Relaxed structures from a DFT study of gaseous SnHBr; name: bromohydridotin

They can include metastable forms and fragments. An ion may have rearranged or come apart. Learned potentials proposed many of the starting structures.

The neutral form of SnHBr (1 Br, 1 H and 1 Sn atoms, singlet), relaxed in ωB97X-D3(BJ):
3
pbc="F F F"
Sn 0.202 0.86 0.452
H -1.349 0.031 0.607
Br 1.146 -0.891 -1.059

The cation of SnHBr (1 Br, 1 H and 1 Sn atoms, charge +1, doublet), relaxed in ωB97X-D3(BJ):
3
pbc="F F F"
Sn 0.099 0.655 0.35
H -1.492 0.065 0.744
Br 1.393 -0.72 -1.094

The anion of SnHBr (1 Br, 1 H and 1 Sn atoms, charge -1, doublet), relaxed in ωB97X-D3(BJ):
3
pbc="F F F"
Sn 0.029 0.887 0.563
H -1.42 -0.164 0.495
Br 1.391 -0.723 -1.058
